Computed properties of Hf2As (P-62m)

The starting structure is a guess, made by putting other elements into a known structure and scaling its cell.

Our DFT code relaxed the cell in r2SCAN, with our DFT code's soft PAW datasets, plane waves to 500 eV, Gaussian smearing of 0.1 eV. That geometry also served for the hybrid HSE06 (our DFT code). A copy was also relaxed with PBEsol (our DFT code) and the machine-learned potential PET-OMAD-S.

Computing times, on virtual CPUs of a shared AMD EPYC server
Method | k-points | One run
r2SCAN (our DFT code) | 5×5×9 | 74 s on 1 CPU
r2SCAN (GPAW) | 5×5×9 | not given
PBEsol (our DFT code) | 5×5×9 | 52 s on 1 CPU
TASK (VASP) | 5×5×9 | not given
r2SCAN+SOC (our DFT code) | 5×5×9 | 90 s on 2 CPUs
HSE06 (our DFT code) | 5×5×9 | 97 s on 8 CPUs
HSE12 (our DFT code) | 5×5×9 | 93 s on 8 CPUs
PET-OMAD-S | n/a | under 1 s on 1 CPU
One run is the wall time to compute the 9-atom cell from scratch, at fixed geometry with those k-points, plus any analysis of its bands, orbitals and charges, which differs between methods.

HSE06 tends to make a metal's bands too wide and its moments too large, so a GGA is often nearer to measurement. The density of states is a broadened average over interpolated bands, and can be 20% or more from the value at the Fermi level itself.

data_Hf2As
_symmetry_space_group_name_H-M 'P-62m'
_symmetry_Int_Tables_number 189
_cell_length_a 7.251
_cell_length_b 7.251
_cell_length_c 3.765
_cell_angle_alpha 90
_cell_angle_beta 90
_cell_angle_gamma 120
loop_
_atom_site_label
_atom_site_fract_x
_atom_site_fract_y
_atom_site_fract_z
As1 0 0 0
As2 0.3333 0.6667 0.5
Hf1 0 0.5911 0
Hf2 0 0.2556 0.5

Property | r2SCAN | HSE06 | PBEsol | PET-OMAD-S
Formation energy (eV/atom) | −0.814 | n/a | −0.788 | −0.816
Volume per atom (Å³) | 19.05 | n/a | 18.64 | 18.75
Bulk modulus (GPa) | n/a | n/a | n/a | 130
Density of states at E_F (states/eV per atom) | 0.74 | 0.56 | 0.78 | n/a
Highest phonon at Γ (cm⁻¹) | n/a | n/a | 285 | 277

It has no band gap in r2SCAN, and the states at the Fermi level are mainly Hf d. It has none in HSE06 or HSE12 either.

At 0 K, PBEsol finds it unstable, with imaginary vibration at the zone centre (down to 66i cm⁻¹).